Relaxed surfaces of SV7CaSc7O32 (Fmm2)

Miller indices refer to the conventional cell with roughly a = 13.6 Å, b = 13.6 Å, c = 12.2 Å. A slab's termination, or an adsorbate's site, needn't be the most stable one. Unless it was free, the lattice is the bulk crystal's, which may come from another functional.

A (010) slab (2 Ca, 64 O, 2 S, 14 Sc and 14 V atoms), relaxed in r2SCAN with the first 40 atoms held:
96
Lattice="9.1429 0 0 1.056 9.0817 0 0 0 27.9707" pbc="T T F"
O 5.248 0.979 12.285
V 3.556 1.082 12.285
O 0.333 1.406 12.285
Ca 7.126 2.265 12.285
Sc 1.598 3.375 12.285
O 8.62 3.982 12.285
O 3.376 4.497 12.285
V 5.083 4.559 12.285
V 8.714 5.674 12.285
O 1.247 5.837 12.285
O 5.342 6.248 12.285
Sc 3.104 6.782 12.285
Sc 6.662 7.884 12.285
O 4.257 8.517 12.285
O 8.764 8.913 12.285
S 1.089 9.045 12.285
O 1.693 8.366 13.458
O 2.867 1.952 13.592
O 5.762 3.797 13.634
O 7.929 6.459 13.592
O 3.324 6.535 14.337
O 1.262 3.722 14.388
O 6.356 8.258 14.388
O 7.381 1.979 14.52
V 4.075 5.691 15.628
O 0.686 1.201 15.699
O 4.828 1.682 15.719
Sc 2.554 2.266 15.699
Sc 6.09 3.429 15.683
O 3.827 3.998 15.699
V 0.533 4.535 15.699
O 7.971 4.48 15.719
O 5.786 5.742 15.699
O 0.785 6.223 15.678
Sc 7.653 6.807 15.699
Sc 2.046 7.969 15.715
O 8.927 8.539 15.699
O 3.927 9.021 15.678
V 5.633 9.076 15.699
V 8.119 1.15 15.77
O 7.299 2.07 7.525
O 1.312 3.658 7.667
O 3.218 6.653 7.67
O 6.414 8.201 7.667
O 0.708 1.153 8.694
V 8.104 1.166 8.67
O 8.972 8.511 8.694
V 4.585 0 8.841
O 4.769 1.724 8.762
O 3.808 4.033 8.76
V 0.527 4.528 8.841
O 7.936 4.544 8.762
V 4.031 5.741 8.812
O 5.753 5.765 8.76
O 0.762 6.236 8.845
O 3.917 9.045 8.845
Sc 6.156 3.355 8.94
Sc 2.5 2.333 8.98
Sc 7.592 6.868 8.98
Sc 2.071 7.941 8.958
O 7.415 1.94 10.022
O 1.231 3.711 10.209
O 3.32 6.539 10.196
O 6.37 8.287 10.209
O 5.773 3.784 10.949
O 2.854 1.97 10.995
O 7.912 6.474 10.995
O 1.694 8.365 11.112
O 3.333 6.524 16.883
O 1.279 3.699 16.995
O 6.377 8.239 16.995
O 7.357 2.006 17.054
O 2.825 1.812 17.798
O 8.073 6.485 17.798
O 1.688 8.372 17.766
O 5.736 3.826 17.857
Sc 7.113 2.28 19.028
Sc 1.647 3.26 19.002
O 3.667 4.386 19.042
O 5.419 5.946 19.042
Sc 6.771 7.822 19.002
S 5.147 4.487 19.068
Ca 3.067 6.824 19.139
O 7.357 0.04 19.225
V 9.108 0.039 19.163
V 3.603 1.121 19.203
O 5.262 1.398 19.183
O 9.31 1.779 19.225
O 8.203 4.016 19.183
V 8.67 5.632 19.203
O 1.242 5.376 19.378
O 4.716 8.469 19.378
O 5.745 3.816 20.215
O 2.75 2.031 20.327
O 7.864 6.584 20.327
O 1.734 8.32 20.391

A (100) slab (2 Ca, 64 O, 2 S, 14 Sc and 14 V atoms), relaxed in r2SCAN with the first 40 atoms held:
96
Lattice="9.1419 0 0 1.0541 9.0809 0 0 0 27.9779" pbc="T T F"
V 3.52 1.073 12.323
O 5.191 1.076 12.323
O 0.345 1.64 12.323
Ca 7.115 2.276 12.323
Sc 1.546 3.372 12.323
O 8.529 4.048 12.323
O 3.585 4.476 12.323
S 5.065 4.578 12.323
O 1.298 5.722 12.323
V 8.724 5.708 12.323
O 5.336 6.036 12.323
Sc 3.05 6.84 12.323
Sc 6.668 7.934 12.323
O 4.362 8.451 12.323
O 8.527 8.928 12.323
V 1.071 9.062 12.323
O 5.649 3.922 13.507
O 2.842 1.941 13.634
O 7.94 6.482 13.634
O 1.795 8.249 13.64
O 3.402 6.445 14.338
O 1.264 3.743 14.427
O 6.332 8.257 14.427
O 7.307 2.06 14.581
V 4.566 0.006 15.737
O 0.677 1.205 15.712
O 4.818 1.693 15.741
Sc 2.545 2.275 15.737
O 7.959 4.49 15.741
V 9.664 4.546 15.737
V 4.062 5.703 15.699
O 0.774 6.233 15.734
Sc 7.643 6.815 15.737
Sc 2.024 7.992 15.713
O 8.921 8.547 15.712
O 3.915 9.031 15.734
V 8.106 1.163 15.776
Sc 6.068 3.452 15.762
O 3.823 4.006 15.763
O 5.775 5.745 15.763
O 7.255 2.119 7.58
O 1.318 3.676 7.703
O 3.236 6.631 7.706
O 6.392 8.196 7.703
V 8.06 1.214 8.735
O 0.657 1.212 8.756
O 4.781 1.709 8.829
O 3.85 3.993 8.775
O 7.947 4.529 8.829
V 4.053 5.714 8.838
O 5.786 5.717 8.775
O 0.73 6.27 8.838
O 8.916 8.568 8.756
O 3.883 9.079 8.838
V 0.533 4.551 8.874
V 5.614 9.076 8.874
Sc 2.484 2.334 9.018
Sc 6.123 3.389 8.951
Sc 7.591 6.882 9.018
Sc 2.071 7.939 8.987
O 7.338 2.025 10.067
O 1.256 3.758 10.245
O 3.397 6.451 10.247
O 6.319 8.267 10.245
O 2.826 1.959 11.029
O 7.925 6.499 11.029
O 1.799 8.244 11.015
O 5.651 3.919 11.14
O 3.264 6.6 16.907
O 1.254 3.703 17.036
O 6.373 8.262 17.036
O 7.423 1.93 17.113
O 2.879 1.889 17.835
O 5.84 3.708 17.821
O 7.988 6.439 17.835
O 1.555 8.518 17.939
Sc 7.053 2.345 19.073
Sc 1.62 3.352 19.053
Sc 6.68 7.858 19.053
O 7.591 0.002 19.181
S 9.09 0.058 19.173
V 3.605 1.176 19.248
O 9.319 1.541 19.181
O 3.422 4.402 19.208
V 5.133 4.501 19.192
V 8.612 5.635 19.248
O 5.428 6.189 19.208
Ca 3.051 6.839 19.183
O 5.352 1.155 19.301
O 8.431 3.898 19.301
O 1.166 5.578 19.359
O 4.521 8.566 19.359
O 1.595 8.474 20.314
O 2.721 2.046 20.373
O 5.908 3.631 20.379
O 7.85 6.614 20.373

A (110) slab (3 Ca, 96 O, 3 S, 21 Sc and 21 V atoms), relaxed in r2SCAN with the first 64 atoms held:
144
Lattice="9.6555 0 0 0 12.1604 0 0 0 29.0324" pbc="T T F"
O 3.998 5.122 11.743
O 5.758 1.114 11.844
O 8.725 1.94 11.837
O 0.94 4.126 11.825
O 5.664 6.909 11.75
O 8.731 8.02 11.843
O 0.911 10.206 11.854
O 3.873 11.165 11.867
O 6.252 3.53 12.338
O 1.486 0.441 12.4
O 3.376 2.671 12.364
O 8.183 5.631 12.421
O 1.486 6.521 12.4
O 8.147 11.711 12.385
O 3.247 8.729 12.493
O 6.424 9.402 12.51
V 2.464 1.54 13.277
Sc 7.224 1.458 13.31
V 7.214 4.523 13.3
Sc 2.402 4.591 13.338
Sc 7.258 7.538 13.344
Sc 2.425 10.671 13.316
V 2.363 7.62 13.377
V 7.269 10.603 13.355
O 8.059 3.322 14.144
O 1.58 2.649 14.161
O 6.299 11.711 14.234
O 3.341 0.441 14.254
O 6.335 5.631 14.269
O 3.34 6.521 14.254
O 1.45 8.751 14.29
O 8.231 9.61 14.316
O 5.752 1.94 14.812
O 3.916 4.126 14.8
O 0.953 5.084 14.787
O 8.725 7.194 14.81
O 5.757 8.02 14.817
O 3.887 10.206 14.829
O 8.818 0.828 14.904
O 0.829 11.202 14.912
Ca 0 3.032 15.741
V 4.828 3.032 15.741
V 0 6.105 15.741
Sc 4.828 6.074 15.741
Sc 0 9.082 15.741
V 4.828 9.113 15.741
S 0 12.111 15.741
Sc 4.828 12.154 15.741
O 0.837 0.828 16.578
O 8.826 11.202 16.57
O 3.904 1.94 16.67
O 5.74 4.126 16.682
O 8.702 5.084 16.695
O 0.931 7.194 16.672
O 3.899 8.02 16.665
O 5.769 10.206 16.653
O 6.315 0.441 17.228
O 3.321 5.631 17.213
O 6.315 6.521 17.228
O 8.205 8.751 17.192
O 1.425 9.61 17.166
O 3.356 11.711 17.248
O 8.076 2.649 17.321
O 1.597 3.322 17.338
O 7.922 2.819 7.532
O 3.045 5.848 7.522
O 6.682 6.091 7.508
O 8.05 8.78 7.485
O 1.552 9.155 7.509
O 2.988 11.762 7.473
O 6.746 0.074 7.626
O 1.853 3.07 7.649
V 7.306 7.487 8.307
V 2.284 10.457 8.32
V 7.288 1.502 8.415
V 2.429 4.511 8.409
Sc 2.332 1.26 8.613
Sc 7.227 4.447 8.643
Sc 2.362 7.497 8.618
Sc 7.192 10.386 8.576
O 6.223 8.573 9.127
O 3.337 9.414 9.19
O 6.219 2.615 9.332
O 1.367 5.562 9.348
O 3.541 3.786 9.448
O 8.276 6.627 9.43
O 1.357 11.575 9.352
O 8.403 0.811 9.467
O 3.905 1.11 9.941
O 8.729 4.114 10.008
O 8.678 10.218 9.994
O 5.812 11.12 10.013
O 1.056 1.921 10.107
O 5.709 5.131 10.121
O 3.989 6.886 10.075
O 0.963 8.021 10.059
V 4.838 0.014 10.91
V 0.022 3.008 10.924
Sc 4.828 3.007 10.854
S 4.833 6.022 10.923
Sc 0.015 6.051 10.895
Ca 4.835 9.089 10.883
V 9.639 9.117 10.926
Sc 0.015 12.156 10.916
Sc 7.24 4.608 18.149
V 7.263 7.647 18.1
V 2.4 10.605 18.125
Sc 2.45 1.481 18.218
V 7.206 1.531 18.195
V 2.425 4.534 18.165
Sc 2.402 7.545 18.162
Sc 7.172 10.677 18.225
O 1.41 5.661 18.977
O 6.293 8.715 18.956
O 3.286 9.433 18.99
O 8.206 0.415 19.062
O 6.249 2.64 19.09
O 3.373 3.529 19.135
O 8.156 6.525 19.063
O 1.513 11.754 19.06
O 8.599 9.99 19.581
O 3.836 1.116 19.716
O 1.035 2.035 19.723
O 8.58 4.022 19.668
O 5.743 5.121 19.718
O 1.062 8.078 19.722
O 3.869 6.722 19.818
O 5.893 11.245 19.774
Sc 0.066 0.165 20.423
Sc 4.82 2.974 20.449
Sc 0.014 6.197 20.4
S 4.855 5.942 20.621
Ca 4.843 9.14 20.623
V -0.001 9.17 20.632
V 4.845 0.093 20.732
V 9.654 3.121 20.659
O 4.218 4.882 21.447
O 5.601 6.915 21.412
O 8.986 1.821 21.531
O 0.66 4.469 21.472
O 8.965 7.881 21.504
O 0.594 10.551 21.458
O 5.497 1.433 21.593
O 4.055 11.121 21.632

A (210) slab (4 Ca, 128 O, 4 S, 28 Sc and 28 V atoms), relaxed in r2SCAN with the first 104 atoms held:
192
Lattice="12.1604 0 0 6.0802 15.2658 0 0 0 29.6629" pbc="T T F"
Sc 3.001 6.106 11.741
S 6.03 6.106 11.741
Ca 9.113 6.106 11.741
V 12.185 6.106 11.741
Sc 13.618 13.75 11.719
V 16.683 13.756 11.706
Sc 7.538 13.728 11.762
V 10.603 13.721 11.776
O 4.126 2.13 12.105
O 10.206 2.094 12.087
O 6.521 9.745 12.095
O 12.601 9.745 12.095
O 5.122 7.155 12.265
O 11.165 7.312 12.344
O 11.711 14.919 12.303
O 17.792 14.896 12.348
O 1.94 0.352 12.685
O 8.02 0.355 12.678
O 14.831 7.941 12.658
O 8.729 8.104 12.74
O 6.909 5.576 12.8
O 15.482 13.222 12.775
O 13.274 5.517 12.918
O 9.61 13.113 12.992
V 13.7 9.095 13.236
V 3.032 1.526 13.268
Sc 6.074 1.526 13.268
V 9.113 1.526 13.268
Sc 12.154 1.526 13.268
Sc 10.671 9.144 13.26
Sc 4.591 9.173 13.275
V 7.62 9.222 13.299
O 3.53 5.205 13.543
O 7.194 12.8 13.617
O 12.989 12.741 13.736
O 9.402 5.096 13.76
O 14.81 10.213 13.795
O 1.94 2.7 13.85
O 8.02 2.696 13.857
O 8.751 10.377 13.877
O 5.631 3.399 14.232
O 11.711 3.421 14.187
O 5.084 11.006 14.191
O 11.202 11.163 14.27
O 4.126 0.922 14.43
O 10.206 0.958 14.449
O 6.521 8.572 14.44
O 12.601 8.572 14.44
V 4.523 4.596 14.76
Sc 7.538 4.568 14.816
V 10.603 4.561 14.829
Sc 13.618 4.59 14.773
V 6.105 12.212 14.794
Sc 9.082 12.212 14.794
S 12.111 12.212 14.794
Ca 15.193 12.212 14.794
O 0.441 0.585 15.148
O 6.521 0.585 15.149
O 4.126 8.199 15.14
O 10.206 8.236 15.158
O 11.202 13.261 15.319
O 5.631 5.736 15.401
O 11.711 5.759 15.356
O 17.245 13.418 15.397
O 8.02 6.458 15.738
O 14.101 6.461 15.732
O 8.751 14.046 15.712
O 3.322 4.062 15.828
O 14.81 14.21 15.794
O 12.989 11.682 15.853
O 9.61 3.953 16.046
O 7.194 11.623 15.972
Sc 4.591 0.013 16.328
Sc 6.074 7.632 16.321
V 9.113 7.632 16.321
Sc 12.154 7.632 16.321
V 15.193 7.632 16.321
V 7.62 15.201 16.289
Sc 16.751 15.25 16.314
V 7.62 0.062 16.353
O 9.61 11.31 16.596
O 7.194 3.64 16.671
O 2.649 1.053 16.848
O 12.989 3.581 16.789
O 15.482 11.202 16.814
O 8.751 1.217 16.93
O 8.02 8.805 16.904
O 14.101 8.802 16.911
O 5.084 1.846 17.245
O 5.631 9.527 17.241
O 11.202 2.003 17.323
O 11.711 9.504 17.286
O 10.206 7.027 17.484
O 4.126 7.064 17.502
O 6.521 14.678 17.494
O 12.601 14.678 17.494
Ca 3.032 3.052 17.848
V 6.105 3.052 17.848
Sc 9.082 3.052 17.848
S 12.111 3.052 17.848
Sc 7.538 10.695 17.826
V 10.603 10.702 17.813
V 4.523 10.667 17.883
Sc 13.618 10.674 17.87
O 7.523 0.308 7.518
O 0.869 0.457 7.643
O 11.145 14.182 7.981
O 17.068 14.426 8.072
S 12.061 0.016 8.64
V 12.275 15.231 8.561
Ca 3.083 0.029 8.651
Sc 9.08 0.109 8.806
O 5.181 1.26 9.133
O 12.51 3.625 9.126
O 6.384 3.676 9.146
O 10.389 11.042 9.111
O 16.467 11.056 9.11
O 11.26 1.149 9.23
O 8.841 1.978 9.447
O 2.733 2.076 9.521
O 13.825 9.793 9.521
O 7.752 9.804 9.552
O 6.772 14.603 9.713
O 13.305 14.651 9.862
V 7.6 3.06 10.108
V 15.163 10.659 10.133
V 1.56 3.15 10.165
V 9.09 10.68 10.151
Sc 4.685 2.933 10.262
Sc 10.783 3.032 10.324
Sc 5.987 10.706 10.365
Sc 12.092 10.725 10.355
O 15.706 14.404 10.513
O 8.727 4.201 10.607
O 2.722 4.345 10.666
O 6.89 6.617 10.69
O 13.353 6.669 10.677
O 9.448 14.341 10.699
O 8.164 11.995 10.774
O 14.229 11.962 10.76
O 11.114 4.924 11.098
O 5.056 5.082 11.237
O 5.653 12.535 11.231
O 11.75 12.584 11.156
O 4.076 9.939 11.341
O 6.575 2.449 11.376
O 12.679 2.49 11.401
O 10.158 10.005 11.377
O 6.746 6.818 18.129
O 12.71 6.798 18.166
O 10.183 14.286 18.164
O 16.234 14.31 18.19
O 11.219 4.134 18.331
O 5.053 4.255 18.405
O 5.718 11.782 18.533
O 11.8 11.767 18.521
O 9.422 10.132 18.844
O 8.059 12.472 18.787
O 12.972 2.504 18.907
O 8.672 4.839 18.897
O 14.114 12.449 18.864
O 7.181 2.412 19.044
O 15.601 10.05 18.981
O 2.522 4.944 19.063
Sc 4.344 6.048 19.298
Sc 10.513 6.024 19.254
Sc 5.953 13.775 19.267
Sc 12.041 13.753 19.265
V 7.545 6.124 19.449
V 9.112 13.661 19.385
V 15.171 13.675 19.413
V 13.58 6.21 19.524
O 9.853 2.265 19.606
O 3.278 2.069 19.922
O 7.865 14.727 20.033
O 13.907 14.74 20.039
O 8.86 7.026 20.062
O 14.866 7.176 20.085
O 5.418 0.187 20.424
O 11.567 0.217 20.393
O 6.157 5.842 20.417
O 10.258 13.072 20.416
O 16.326 13.121 20.449
O 12.179 5.863 20.477
Sc 1.371 1.335 20.792
Sc 7.278 1.322 20.813
V 10.545 1.537 20.955
V 4.318 1.396 21.112
O 11.893 2.371 21.613
O 5.632 2.335 21.673
O 9.091 1.241 21.849
O 3.019 0.968 22.122
